Relaxed point defects in Ba6La2IrAl3O15 (Cmc21)

Each is one defect in a periodic cell, named by the atoms that it adds and removes. Nearby atoms may have rearranged, and its site needn't be the most stable one. Unless it was free, the lattice is the bulk crystal's, which may come from another functional.

One interstitial Ir atom (Al12Ba24Ir5La8O60, charge +1), loosely relaxed in r2SCAN:
109
Lattice="-11.6663 0 0 -5.8332 -10.289 0 0 0 14.1492" pbc="T T T"
Ba -17.373 -10.268 0.014
Ir -5.765 -3.551 0.018
O -13.472 -9.438 0.239
O -9.938 -9.38 0.264
O -8.589 -6.827 0.348
O -10.192 -4.074 0.325
O -14.945 -6.987 0.447
O -13.118 -4.04 0.392
Ba -8.349 -1.809 0.661
Al -8.959 -8.314 1.217
O -7.274 -4.323 1.2
O -5.716 -1.868 1.176
Ba -2.996 -1.728 1.187
Al -14.413 -8.439 1.31
Ba -5.878 -6.773 1.328
O -4.339 -4.306 1.258
Al -11.627 -3.642 1.26
O -7.482 -9.07 1.721
O -11.598 -1.978 1.906
O -15.741 -9.36 2.105
Ba -11.67 -9.849 2.426
O -13.316 -7.67 2.513
O -10.019 -7.61 2.498
La -14.198 -5.327 2.515
La -9.154 -5.256 2.461
O -11.651 -4.867 2.553
Ir -9.793 -1.145 2.856
Ba -5.788 -3.452 3.369
Ba -6.376 -10.203 3.65
Ir -11.677 -6.752 3.627
O -9.285 -3.056 3.745
O -4.419 -6.143 3.848
O -2.702 -3.35 3.825
O -3.895 -0.72 3.81
O -7.326 -6.029 3.881
O -7.963 -0.673 3.865
Ba -14.6 -8.543 4.807
O -11.698 -8.406 4.783
Al -5.876 -6.563 4.752
O -13.169 -5.971 4.789
O -10.204 -5.914 4.786
Al -3.111 -1.928 4.79
Ba -8.996 -8.418 4.892
Ba -11.71 -3.45 4.921
Al -8.668 -1.885 4.963
O -5.91 -8.217 5.301
O -1.724 -1.274 5.631
O -7.387 -2.732 5.846
La -3.31 -4.97 6.038
O -4.257 -2.66 5.951
O -9.876 -1.282 6.037
Ba -5.856 -0.427 5.956
O -5.836 -5.425 6.107
La -8.392 -4.988 6.097
Ba -11.759 -6.857 6.976
Ba -5.857 -10.207 7.113
Ir -5.828 -3.534 7.122
O -9.815 -9.479 7.318
O -13.448 -9.413 7.333
O -14.839 -6.915 7.409
O -8.501 -6.944 7.381
O -13.125 -4.193 7.422
O -10.213 -4.199 7.457
O -5.826 -1.859 8.247
Al -14.412 -8.37 8.327
Al -8.923 -8.378 8.327
O -7.302 -4.338 8.305
O -4.341 -4.303 8.305
Al -11.677 -3.709 8.321
Ba -8.65 -1.766 8.333
Ba -2.983 -1.744 8.269
Ba -5.828 -6.81 8.43
O -11.734 -2.053 8.857
O -15.811 -9.132 9.038
O -7.538 -9.103 9.103
Ba -11.638 -9.856 9.448
O -10.05 -7.646 9.525
La -9.139 -5.346 9.546
O -13.299 -7.644 9.551
La -14.194 -5.336 9.577
O -11.683 -4.909 9.645
Ba -5.757 -3.429 10.434
Ba -11.654 -0.101 10.612
Ir -11.665 -6.795 10.703
O -9.081 -3.371 10.793
O -7.654 -0.794 10.784
O -4.355 -6.166 10.949
O -3.943 -0.853 10.864
O -7.28 -6.164 10.96
O -2.615 -3.419 10.951
Al -8.527 -1.977 11.681
Ba -14.477 -8.607 11.816
Ba -8.784 -8.586 11.804
O -11.641 -8.462 11.82
Al -5.81 -6.627 11.832
Al -3.026 -1.959 11.845
O -13.133 -6.031 11.918
O -10.176 -6.013 11.863
Ba -11.644 -3.529 11.963
O -5.821 -8.281 12.388
O -9.846 -1.225 12.551
O -1.651 -1.188 12.609
O -7.263 -2.829 12.707
Ba -5.75 -0.451 12.941
La -8.368 -5.026 13.046
La -3.259 -5.018 13.13
O -4.139 -2.696 13.06
O -5.803 -5.444 13.166
Ba -11.642 -6.965 14.024

One interstitial Ir atom (Al12Ba24Ir5La8O60, charge +2, atomic moments summing to 0.9 μB), loosely relaxed in r2SCAN:
109
Lattice="-11.6663 0 0 -5.8332 -10.289 0 0 0 14.1492" pbc="T T T"
O -13.482 -9.388 0.174
O -9.634 -9.415 0.171
Ir -5.819 -3.448 0.185
O -14.836 -6.858 0.302
O -8.332 -6.869 0.28
O -13.111 -4.152 0.34
O -10.199 -4.154 0.328
Ba -8.851 -1.664 1.063
Al -14.433 -8.333 1.178
Al -8.76 -8.298 1.194
Al -11.653 -3.692 1.217
Ba -2.912 -1.747 1.203
Ba -5.773 -6.849 1.278
O -7.289 -4.262 1.288
O -4.345 -4.298 1.29
O -5.78 -1.784 1.256
O -11.647 -2.02 1.703
O -15.826 -9.146 1.824
Ba -11.525 -9.33 1.985
O -7.455 -9.124 1.997
O -13.342 -7.597 2.443
O -9.858 -7.521 2.44
La -14.162 -5.342 2.479
La -9.091 -5.273 2.506
O -11.653 -4.857 2.568
Ir -6.339 -1.393 3.132
O -4.325 -1.136 3.539
Ba -11.555 -0.082 3.508
Ir -11.623 -6.761 3.613
Ba -5.744 -4.033 3.598
O -8.05 -0.804 3.819
O -7.252 -6.272 3.909
O -4.322 -6.335 3.92
O -2.691 -3.47 3.893
O -9.068 -3.493 4.009
O -11.603 -8.462 4.69
Al -3.231 -1.997 4.68
Ba -8.77 -8.558 4.751
Ba -14.442 -8.504 4.79
Al -5.801 -6.747 4.825
O -13.1 -6.029 4.804
O -10.179 -6.018 4.818
Ba -11.699 -3.545 4.914
Al -8.686 -2.054 4.913
O -1.922 -0.971 5.192
O -5.802 -8.372 5.388
O -10.083 -1.307 5.635
O -4.223 -2.668 6.002
Ba -5.801 -0.416 6.03
O -5.802 -5.452 6.081
La -8.376 -5.009 6.084
La -3.262 -4.983 6.073
O -7.493 -2.632 6.086
Ba -11.622 -6.925 6.962
Ba -0.16 -0.015 7.054
Ir -5.843 -3.531 7.165
O -13.458 -9.427 7.313
O -9.792 -9.499 7.359
O -14.801 -6.89 7.415
O -8.463 -6.948 7.405
O -10.205 -4.184 7.44
O -13.125 -4.073 7.398
Al -14.409 -8.363 8.303
Al -8.906 -8.374 8.341
O -7.305 -4.327 8.35
O -4.351 -4.313 8.325
Al -11.661 -3.693 8.31
O -5.841 -1.879 8.307
Ba -8.708 -1.7 8.344
Ba -5.816 -6.824 8.443
Ba -3.067 -1.768 8.367
O -11.643 -2.054 8.91
O -15.824 -9.14 8.966
O -7.53 -9.112 9.123
Ba -11.673 -9.832 9.489
O -10.043 -7.621 9.52
O -13.314 -7.645 9.554
La -14.204 -5.329 9.575
La -9.122 -5.311 9.574
O -11.69 -4.888 9.625
Ba -5.846 -3.409 10.485
Ba -11.609 -0.034 10.59
Ir -11.662 -6.767 10.674
O -4.041 -0.862 10.861
O -7.67 -0.791 10.893
O -7.286 -6.103 10.994
O -4.363 -6.112 10.974
O -8.973 -3.369 10.965
O -2.707 -3.401 10.957
Ba -8.798 -8.532 11.807
O -11.638 -8.414 11.826
O -10.177 -5.961 11.835
Al -3.097 -1.931 11.848
Ba -14.494 -8.534 11.851
Al -5.819 -6.524 11.871
O -13.134 -5.965 11.85
Ba -11.663 -3.43 11.902
Al -8.56 -1.912 11.866
O -5.799 -8.169 12.438
O -1.673 -1.188 12.519
O -9.949 -1.183 12.642
Ba -5.801 -0.408 12.949
La -8.375 -4.939 13.084
La -3.261 -4.937 13.076
O -7.428 -2.621 13.108
O -4.186 -2.623 13.135
O -5.808 -5.229 13.155
Ba -11.657 -6.741 13.908
Ba -5.92 -10.173 14.089

O in place of one Ba atom (Al12Ba23Ir4La8O61, charge -2), loosely relaxed in r2SCAN:
108
Lattice="-11.6663 0 0 -5.8332 -10.289 0 0 0 14.1492" pbc="T T T"
Ir -5.834 -3.542 0.079
O -13.468 -9.447 0.25
O -9.859 -9.438 0.262
O -13.11 -4.176 0.324
O -10.219 -4.126 0.324
O -14.814 -6.916 0.354
O -8.601 -6.867 0.396
Ba -8.957 -1.547 1.039
Ba -2.709 -1.55 1.017
Ba -5.855 -7.06 1.233
O -4.344 -4.338 1.231
Al -11.671 -3.746 1.247
O -5.806 -1.865 1.182
Al -14.369 -8.357 1.263
Al -8.981 -8.341 1.284
O -7.317 -4.327 1.25
O -11.684 -2.149 1.914
O -15.682 -9.104 2.118
O -7.655 -9.062 2.138
Ba -11.666 -9.912 2.413
O -13.243 -7.625 2.453
O -10.108 -7.634 2.483
La -14.243 -5.324 2.49
La -9.101 -5.324 2.502
O -11.663 -4.96 2.537
Ba -5.833 -3.372 3.304
Ba -11.684 -0.057 3.382
Ir -11.675 -6.793 3.648
O -7.652 -0.864 3.807
O -3.997 -0.834 3.81
O -7.309 -6.156 3.899
O -4.367 -6.161 3.898
O -9.014 -3.435 3.932
O -2.668 -3.432 3.908
Ba -14.503 -8.597 4.737
Ba -8.841 -8.585 4.753
O -11.684 -8.458 4.786
Al -5.838 -6.608 4.759
O -13.163 -6.005 4.828
O -10.189 -6.011 4.837
Al -8.59 -1.948 4.78
Al -3.081 -1.948 4.768
Ba -11.671 -3.504 4.858
O -5.839 -8.264 5.317
O -9.987 -1.174 5.497
O -1.68 -1.203 5.511
Ba -5.836 -0.467 5.934
La -8.37 -4.971 6.038
La -3.299 -4.979 6.032
O -7.496 -2.65 6.038
O -4.196 -2.657 6.003
O -5.837 -5.428 6.103
Ba -11.677 -6.916 6.935
Ba -5.826 -10.238 7.096
Ir -5.833 -3.519 7.139
O -13.504 -9.476 7.342
O -9.817 -9.471 7.341
O -14.848 -6.925 7.437
O -8.483 -6.912 7.443
O -13.105 -4.137 7.431
O -10.196 -4.132 7.452
Al -14.428 -8.388 8.336
Al -8.905 -8.376 8.337
O -7.298 -4.314 8.335
O -4.331 -4.288 8.283
Al -11.657 -3.684 8.337
O -5.817 -1.854 8.268
Ba -8.675 -1.726 8.32
Ba -2.976 -1.735 8.286
Ba -5.829 -6.805 8.42
O -11.657 -2.031 8.905
O -15.812 -9.162 9.069
O -7.52 -9.141 9.074
Ba -11.647 -9.856 9.455
O -10.048 -7.648 9.538
La -14.199 -5.331 9.546
O -13.302 -7.666 9.552
La -9.128 -5.346 9.567
O -11.658 -4.896 9.653
Ba -5.803 -3.363 10.428
Ir -11.678 -6.793 10.707
O -7.564 -0.916 10.839
O -4.028 -0.876 10.844
O -7.321 -6.229 10.944
O -4.452 -5.899 10.854
O -8.949 -3.441 10.927
O -2.662 -3.399 10.861
Ba -0.068 -0.058 10.932
O -11.67 -8.462 11.846
Al -5.82 -6.473 11.779
Al -8.526 -1.985 11.817
Al -3.108 -1.992 11.807
Ba -14.381 -8.707 11.865
Ba -8.919 -8.587 11.88
O -13.169 -6.018 11.873
O -10.204 -6.003 11.887
Ba -11.666 -3.475 11.996
O -5.263 -8.107 12.154
O -9.896 -1.202 12.519
O -1.734 -1.311 12.592
O -6.483 -8.4 12.985
O -4.216 -2.709 13.036
Ba -5.807 -0.506 13.046
La -8.378 -4.985 13.141
La -3.298 -4.995 13.127
O -7.466 -2.678 13.092
O -5.858 -5.44 13.189
Ba -11.673 -6.897 14.043

O in place of one Ba atom (Al12Ba23Ir4La8O61, charge -4), loosely relaxed in r2SCAN:
108
Lattice="-11.6663 0 0 -5.8332 -10.289 0 0 0 14.1492" pbc="T T T"
Ir -5.836 -3.523 0.051
O -13.513 -9.402 0.208
O -9.822 -9.401 0.211
O -14.809 -6.928 0.282
O -8.524 -6.928 0.285
O -13.089 -4.105 0.289
O -10.242 -4.118 0.296
O -5.831 -10.224 0.644
Ba -5.835 -7.724 0.778
Ba -9.501 -1.209 0.815
Ba -2.168 -1.204 0.809
O -7.319 -4.323 1.208
O -4.352 -4.324 1.208
O -5.833 -1.851 1.154
Al -14.294 -8.287 1.285
Al -9.04 -8.286 1.288
Al -11.666 -3.806 1.285
O -11.664 -2.362 2.231
O -15.488 -8.972 2.327
O -7.846 -8.977 2.327
Ba -11.667 -9.953 2.4
O -13.146 -7.517 2.375
O -10.188 -7.519 2.379
La -14.321 -5.276 2.476
La -9.015 -5.277 2.48
O -11.671 -5.068 2.485
Ba -5.838 -3.334 3.229
Ba -5.835 -10.269 3.314
Ir -11.668 -6.777 3.655
O -7.6 -0.825 3.897
O -4.075 -0.828 3.897
O -7.329 -6.102 3.961
O -4.335 -6.101 3.963
O -2.706 -3.45 3.964
O -8.961 -3.45 3.964
Ba -14.455 -8.552 4.736
Ba -8.878 -8.555 4.74
Al -5.833 -6.578 4.747
O -11.667 -8.455 4.807
Ba -11.667 -3.48 4.767
Al -8.567 -1.942 4.789
Al -3.103 -1.942 4.786
O -13.156 -6 4.854
O -10.179 -6.002 4.853
O -5.835 -8.234 5.311
O -9.977 -1.201 5.512
O -1.692 -1.193 5.502
La -8.365 -4.963 6.023
La -3.302 -4.964 6.03
Ba -5.837 -0.464 5.96
O -5.833 -5.434 6.134
O -7.49 -2.644 6.067
O -4.176 -2.644 6.068
Ba -11.668 -6.875 6.916
Ba -5.832 -10.236 7.034
Ir -5.835 -3.519 7.158
O -13.518 -9.479 7.367
O -9.816 -9.483 7.371
O -14.831 -6.909 7.446
O -8.503 -6.913 7.449
O -13.128 -4.135 7.444
O -10.206 -4.14 7.443
Al -14.431 -8.374 8.34
Al -8.905 -8.376 8.346
O -7.316 -4.31 8.321
O -4.355 -4.307 8.327
Al -11.666 -3.677 8.309
O -5.838 -1.86 8.297
Ba -8.692 -1.726 8.307
Ba -2.977 -1.722 8.3
Ba -5.832 -6.817 8.411
O -11.663 -2.02 8.855
O -15.835 -9.126 9.047
O -7.507 -9.131 9.061
Ba -11.671 -9.831 9.473
La -14.197 -5.333 9.539
La -9.136 -5.337 9.542
O -13.323 -7.665 9.581
O -10.015 -7.667 9.583
O -11.667 -4.87 9.646
Ba -5.839 -3.386 10.442
Ir -11.667 -6.78 10.704
O -7.598 -0.864 10.805
O -4.096 -0.893 10.787
O -7.294 -6.088 10.876
O -4.37 -6.083 10.882
O -8.94 -3.419 10.852
O -2.706 -3.422 10.866
Ba -11.663 -0.034 10.874
Al -5.833 -6.509 11.743
O -11.667 -8.436 11.845
Al -8.513 -1.979 11.758
Al -3.162 -1.979 11.752
Ba -14.521 -8.551 11.885
Ba -8.809 -8.559 11.89
O -13.158 -5.989 11.863
O -10.178 -5.986 11.862
Ba -11.668 -3.46 11.962
O -5.833 -8.147 12.251
O -9.94 -1.264 12.391
O -1.753 -1.223 12.378
O -7.435 -2.671 13.003
O -4.236 -2.675 12.998
O -5.835 -5.398 13.114
La -8.345 -4.933 13.137
La -3.323 -4.934 13.142
Ba -5.835 -0.473 13.055
Ba -11.668 -6.854 14.02

O in place of one La atom (Al12Ba24Ir4La7O61, charge -3, atomic moments summing to 1.8 μB), loosely relaxed in r2SCAN:
108
Lattice="-11.6663 0 0 -5.8332 -10.289 0 0 0 14.1492" pbc="T T T"
O -14.907 -7.05 0.15
Ir -5.826 -3.537 0.104
O -9.831 -9.443 0.245
O -13.463 -9.491 0.295
O -8.414 -6.97 0.319
O -13.092 -4.106 0.347
O -10.241 -4.415 0.355
Ba -2.977 -1.665 1.077
Al -14.412 -8.354 1.228
O -4.328 -4.32 1.241
O -5.762 -1.872 1.237
Al -8.875 -8.39 1.251
O -7.301 -4.315 1.302
Al -11.623 -3.679 1.25
Ba -8.575 -1.722 1.3
Ba -5.801 -6.795 1.387
O -11.163 -2.002 1.351
O -15.792 -9.154 1.935
O -7.484 -9.183 1.946
Ba -11.684 -9.854 2.437
O -13.329 -7.558 2.413
O -9.982 -7.674 2.466
La -9.15 -5.333 2.535
O -11.66 -4.815 2.639
La -14.268 -5.13 2.78
O -1.512 -2.185 3.133
Ba -11.577 -0.258 3.443
Ba -5.779 -3.407 3.537
Ir -11.672 -6.786 3.588
O -4.54 -6.324 3.697
O -7.661 -0.941 3.834
O -4.013 -0.8 3.822
O -7.391 -6.232 3.934
O -9.058 -3.448 3.985
O -3.31 -3.604 4.247
Al -2.78 -1.928 4.353
O -11.709 -8.438 4.735
Ba -8.841 -8.608 4.789
Ba -14.618 -8.27 4.849
Al -5.873 -6.553 4.807
O -10.238 -6.063 4.836
O -13.112 -6.026 4.759
Al -8.62 -1.978 4.848
Ba -11.892 -3.627 5.109
O -5.858 -8.179 5.487
O -10.004 -1.214 5.582
O -1.842 -1.247 5.708
Ba -5.873 -0.399 5.924
La -8.507 -5.014 6.019
O -6.057 -5.304 6.081
O -7.521 -2.683 6.112
O -4.707 -2.722 6.126
Ba -11.842 -6.893 6.942
Ba -5.87 -10.249 7.051
O -9.893 -9.441 7.344
Ir -5.92 -3.55 7.256
O -13.471 -9.484 7.397
O -8.555 -6.891 7.462
O -10.21 -4.181 7.522
O -14.904 -7.002 7.571
O -13.115 -4.095 7.628
Ba -3.027 -1.915 8.096
Al -8.941 -8.375 8.325
Ba -5.792 -6.807 8.308
Al -14.418 -8.437 8.411
O -7.346 -4.318 8.39
Al -11.636 -3.704 8.445
O -5.917 -1.94 8.399
Ba -8.735 -1.694 8.396
O -4.566 -4.282 8.491
O -11.546 -2.035 8.924
O -7.497 -9.114 8.964
O -15.741 -9.311 9.15
La -14.238 -5.362 9.424
Ba -11.627 -9.881 9.513
O -13.286 -7.683 9.611
O -10.004 -7.711 9.622
La -9.153 -5.393 9.623
O -11.634 -4.914 9.747
Ba -5.865 -3.431 10.639
Ba -0.113 -0.094 10.6
Ir -11.659 -6.823 10.754
O -4.355 -6.173 10.946
O -2.616 -3.409 10.896
O -7.561 -0.947 10.885
O -3.946 -0.816 10.865
O -7.286 -6.143 10.955
O -9.002 -3.436 11.002
Al -5.82 -6.606 11.817
Al -3.07 -1.976 11.807
Ba -14.506 -8.591 11.86
Ba -8.845 -8.577 11.906
O -11.674 -8.486 11.879
O -10.161 -6.059 11.917
O -13.121 -6.017 11.916
Al -8.575 -1.959 11.866
Ba -11.669 -3.534 12.039
O -5.858 -8.275 12.3
O -9.968 -1.101 12.448
O -1.705 -1.22 12.61
O -4.24 -2.721 12.98
Ba -5.826 -0.472 13.041
La -3.249 -5.015 13.143
O -7.508 -2.663 13.139
O -5.824 -5.417 13.153
La -8.367 -5.01 13.161
Ba -17.417 -10.18 14.103
Ba -11.68 -6.895 14.083

O in place of one La atom (Al12Ba24Ir4La7O61, charge -4, atomic moments summing to 0.9 μB), loosely relaxed in r2SCAN:
108
Lattice="-11.6663 0 0 -5.8332 -10.289 0 0 0 14.1492" pbc="T T T"
Ir -5.827 -3.538 0.115
O -14.898 -7.045 0.161
O -13.459 -9.492 0.301
O -9.837 -9.444 0.252
O -8.417 -6.973 0.31
O -13.094 -4.105 0.35
O -10.242 -4.417 0.354
Ba -2.982 -1.671 1.104
Al -14.411 -8.356 1.232
Al -8.874 -8.389 1.248
O -4.329 -4.327 1.248
Al -11.622 -3.679 1.248
O -7.303 -4.318 1.31
O -5.765 -1.877 1.256
Ba -8.571 -1.729 1.318
Ba -5.801 -6.794 1.392
O -11.161 -2.004 1.352
O -15.795 -9.153 1.93
O -7.478 -9.178 1.933
Ba -11.68 -9.856 2.446
O -13.321 -7.57 2.42
O -9.975 -7.675 2.467
La -9.144 -5.328 2.545
O -11.66 -4.812 2.636
La -14.263 -5.144 2.767
O -1.505 -2.17 3.145
Ba -11.589 -0.247 3.457
Ir -11.66 -6.782 3.588
Ba -5.753 -3.414 3.613
O -4.529 -6.345 3.693
O -7.705 -0.887 3.827
O -3.99 -0.789 3.804
O -7.38 -6.238 3.916
O -9.066 -3.424 3.96
O -3.283 -3.622 4.224
Al -2.786 -1.936 4.371
O -11.698 -8.43 4.739
Ba -8.844 -8.595 4.8
Al -5.868 -6.572 4.796
O -13.102 -6.028 4.758
O -10.222 -6.047 4.834
Al -8.637 -1.956 4.836
Ba -14.606 -8.278 4.855
Ba -11.883 -3.622 5.1
O -5.868 -8.204 5.462
O -10.027 -1.207 5.575
O -1.828 -1.24 5.706
Ba -5.876 -0.414 5.924
O -6.039 -5.326 6.061
La -8.462 -4.982 6.053
O -7.541 -2.653 6.081
O -4.674 -2.637 6.087
Ba -11.824 -6.876 6.941
Ba -5.879 -10.248 7.064
Ir -5.936 -3.544 7.233
O -9.894 -9.437 7.338
O -13.486 -9.494 7.396
O -8.558 -6.903 7.437
O -14.906 -7.015 7.549
O -10.215 -4.181 7.51
O -13.099 -4.105 7.608
Ba -3.077 -1.957 8.04
Al -8.942 -8.373 8.321
Ba -5.791 -6.771 8.301
Al -14.423 -8.439 8.408
O -7.375 -4.368 8.438
Al -11.633 -3.706 8.44
O -5.953 -1.917 8.379
Ba -8.712 -1.713 8.382
O -4.519 -4.301 8.483
O -11.532 -2.042 8.934
O -7.501 -9.098 8.98
O -15.745 -9.301 9.163
La -14.267 -5.344 9.397
Ba -11.628 -9.889 9.503
O -13.289 -7.678 9.601
O -10.009 -7.706 9.612
La -9.137 -5.387 9.617
O -11.635 -4.916 9.741
Ba -5.865 -3.441 10.568
Ba -0.117 -0.098 10.603
Ir -11.662 -6.823 10.753
O -2.616 -3.421 10.925
O -7.569 -0.939 10.896
O -3.962 -0.822 10.881
O -7.304 -6.169 10.994
O -4.356 -6.185 10.965
O -9.008 -3.441 11.025
Al -5.823 -6.615 11.833
Al -3.076 -1.98 11.815
Ba -14.509 -8.583 11.854
Ba -8.851 -8.572 11.9
O -11.676 -8.489 11.88
O -10.169 -6.061 11.925
O -13.118 -6.023 11.928
Al -8.576 -1.959 11.875
Ba -11.673 -3.542 12.031
O -5.853 -8.284 12.316
O -9.972 -1.101 12.452
O -1.71 -1.215 12.611
O -4.236 -2.719 13
Ba -5.826 -0.482 13.043
La -3.252 -5.013 13.133
O -5.822 -5.422 13.167
La -8.364 -5.006 13.16
O -7.512 -2.657 13.152
Ba -17.42 -10.188 14.11
Ba -11.68 -6.897 14.085

O in place of one Al atom (Al11Ba24Ir4La8O61, charge -1), loosely relaxed in r2SCAN:
108
Lattice="-11.6663 0 0 -5.8332 -10.289 0 0 0 14.1492" pbc="T T T"
Ir -5.856 -3.524 0.097
O -9.853 -9.591 0.3
O -13.477 -9.43 0.255
O -8.538 -7.025 0.251
O -14.826 -6.89 0.319
O -10.248 -4.169 0.283
O -13.16 -4.104 0.339
Al -14.435 -8.355 1.226
Al -8.946 -8.442 1.232
O -7.339 -4.362 1.196
Al -11.682 -3.72 1.212
Ba -5.848 -6.794 1.347
O -4.391 -4.313 1.283
O -5.926 -1.888 1.284
Ba -8.749 -1.834 1.28
Ba -3.07 -1.772 1.305
O -11.628 -2.076 1.796
O -15.879 -9.099 1.857
O -7.533 -9.148 1.975
Ba -11.735 -9.873 2.435
O -10.09 -7.756 2.447
O -13.351 -7.645 2.476
La -9.141 -5.428 2.46
La -14.242 -5.312 2.499
O -11.697 -4.95 2.502
Ba -6.091 -3.417 3.498
Ba -11.624 -0.026 3.505
Ir -11.69 -6.818 3.613
O -7.244 -6.217 3.841
O -8.894 -3.73 3.752
O -4.035 -0.845 3.817
O -7.989 -0.603 3.841
O -4.343 -6.184 3.904
O -2.606 -3.368 3.864
O -9.166 -1.312 4.386
Ba -8.857 -8.565 4.775
O -11.706 -8.466 4.771
Al -5.817 -6.606 4.782
O -10.203 -6.074 4.801
O -13.107 -5.944 4.797
Ba -11.551 -3.529 4.766
Al -3.061 -1.926 4.777
Ba -14.501 -8.406 4.862
O -5.844 -8.248 5.357
O -1.63 -1.151 5.437
O -9.801 -0.601 5.511
La -8.351 -4.85 5.924
Ba -5.911 -0.511 5.934
O -7.232 -2.797 6.028
O -4.127 -2.638 6.044
O -5.794 -5.395 6.084
La -3.255 -4.922 6.066
Ba -11.622 -6.911 6.94
Ba -5.909 -10.166 7.091
Ir -5.747 -3.547 7.21
O -9.822 -9.463 7.317
O -13.417 -9.425 7.383
O -14.789 -6.901 7.401
O -8.5 -6.879 7.422
O -13.076 -4.142 7.388
O -10.164 -4.027 7.362
Ba -8.575 -1.74 8.175
Al -8.912 -8.352 8.304
Al -14.39 -8.349 8.332
Al -11.632 -3.67 8.271
O -5.786 -1.862 8.327
Ba -3.01 -1.728 8.333
Ba -5.813 -6.742 8.411
O -7.257 -4.302 8.37
O -4.239 -4.314 8.443
O -11.686 -2.015 8.821
O -15.817 -9.106 8.993
O -7.516 -9.127 9.03
Ba -11.654 -9.848 9.497
O -10.018 -7.651 9.547
La -9.084 -5.326 9.532
O -13.308 -7.649 9.589
La -14.156 -5.321 9.592
O -11.602 -4.887 9.59
Ba -5.813 -3.385 10.49
Ba -11.606 -0.077 10.587
Ir -11.643 -6.786 10.699
O -7.266 -6.167 10.938
O -8.996 -3.411 10.949
O -4.02 -0.871 10.874
O -7.677 -0.841 10.865
O -4.336 -6.182 10.983
O -2.642 -3.41 11.017
Ba -8.834 -8.59 11.842
Al -5.815 -6.614 11.839
Al -8.589 -1.947 11.847
Ba -14.48 -8.557 11.863
O -11.648 -8.438 11.854
O -13.108 -5.991 11.896
O -10.16 -6.011 11.854
Al -3.08 -1.932 11.877
Ba -11.649 -3.527 11.952
O -5.828 -8.274 12.376
O -1.667 -1.136 12.512
O -9.992 -1.194 12.575
Ba -5.866 -0.474 13.032
La -8.376 -4.999 13.083
La -3.298 -4.959 13.118
O -7.497 -2.664 13.095
O -4.185 -2.631 13.124
O -5.828 -5.407 13.156
Ba -11.672 -6.909 14.026
Ba -5.875 -10.25 14.126

O in place of one Al atom (Al11Ba24Ir4La8O61, charge -3), loosely relaxed in r2SCAN:
108
Lattice="-11.6663 0 0 -5.8332 -10.289 0 0 0 14.1492" pbc="T T T"
Ba -5.815 -10.156 0.005
Ir -5.832 -3.497 0.045
O -13.557 -9.516 0.262
O -9.786 -9.511 0.263
O -14.794 -6.916 0.256
O -8.544 -6.913 0.258
O -13.107 -4.057 0.257
O -10.224 -4.056 0.254
Al -14.42 -8.346 1.217
Al -8.916 -8.345 1.217
O -7.319 -4.271 1.192
O -4.345 -4.277 1.186
Al -11.664 -3.618 1.178
O -5.829 -1.868 1.236
Ba -8.655 -1.737 1.27
Ba -3.008 -1.74 1.252
Ba -5.834 -6.737 1.679
O -11.659 -1.96 1.736
O -15.838 -9.037 1.981
O -7.494 -9.042 1.964
Ba -11.667 -9.869 2.409
O -13.25 -7.637 2.384
O -10.083 -7.644 2.391
La -14.167 -5.274 2.44
La -9.162 -5.291 2.432
O -11.664 -4.839 2.493
Ba -5.831 -3.663 3.479
Ba -5.844 -10.259 3.636
Ir -11.668 -6.753 3.579
O -7.488 -5.91 3.733
O -4.181 -5.895 3.729
O -9.034 -3.284 3.736
O -2.608 -3.259 3.718
O -7.744 -0.722 3.832
O -3.908 -0.705 3.827
Ba -14.435 -8.488 4.717
Ba -8.906 -8.478 4.733
O -11.672 -8.4 4.74
O -13.105 -5.955 4.791
O -10.23 -5.958 4.794
Al -8.597 -1.928 4.759
Al -3.064 -1.919 4.753
Ba -11.665 -3.516 4.902
O -6.568 -8.455 5.594
O -5.105 -8.454 5.563
O -9.999 -1.317 5.587
O -1.674 -1.312 5.609
La -8.21 -5.073 5.88
La -3.459 -5.075 5.874
O -7.439 -2.669 5.927
O -4.234 -2.67 5.905
Ba -5.842 -0.432 5.931
O -5.836 -5.212 6.082
Ba -11.67 -6.823 6.941
Ba -11.644 -0.076 7.142
Ir -5.832 -3.458 7.172
O -13.492 -9.438 7.332
O -9.87 -9.411 7.323
O -13.137 -4.156 7.433
O -10.197 -4.149 7.43
O -14.78 -6.851 7.453
O -8.551 -6.847 7.462
Ba -5.838 -6.853 8.187
Ba -3.018 -1.783 8.232
Al -14.409 -8.343 8.318
Al -8.928 -8.344 8.316
O -4.367 -4.27 8.346
Al -11.667 -3.725 8.302
Ba -8.63 -1.781 8.254
O -5.823 -1.762 8.336
O -7.29 -4.263 8.356
O -11.663 -2.11 8.962
O -15.794 -9.09 9.074
O -7.548 -9.113 9.054
Ba -11.665 -9.812 9.496
La -14.225 -5.305 9.523
La -9.104 -5.313 9.513
O -13.305 -7.636 9.566
O -10.021 -7.639 9.575
O -11.663 -4.93 9.617
Ba -5.826 -3.383 10.455
Ba -11.676 -0.051 10.603
Ir -11.664 -6.774 10.71
O -8.997 -3.362 10.928
O -2.665 -3.352 10.92
O -7.671 -0.801 10.877
O -3.986 -0.786 10.883
O -7.3 -6.125 10.957
O -4.37 -6.12 10.959
Ba -14.502 -8.543 11.833
Al -5.835 -6.589 11.823
Al -8.597 -1.907 11.845
Al -3.065 -1.901 11.844
Ba -8.837 -8.536 11.851
O -11.67 -8.417 11.89
O -13.145 -5.966 11.863
O -10.185 -5.967 11.865
Ba -11.664 -3.48 11.911
O -5.833 -8.267 12.303
O -9.998 -1.128 12.543
O -1.662 -1.132 12.555
Ba -5.838 -0.441 13.034
La -8.35 -4.953 13.091
La -3.316 -4.958 13.087
O -7.494 -2.614 13.08
O -4.175 -2.616 13.069
O -5.836 -5.434 13.189
Ba -11.668 -6.839 14.024
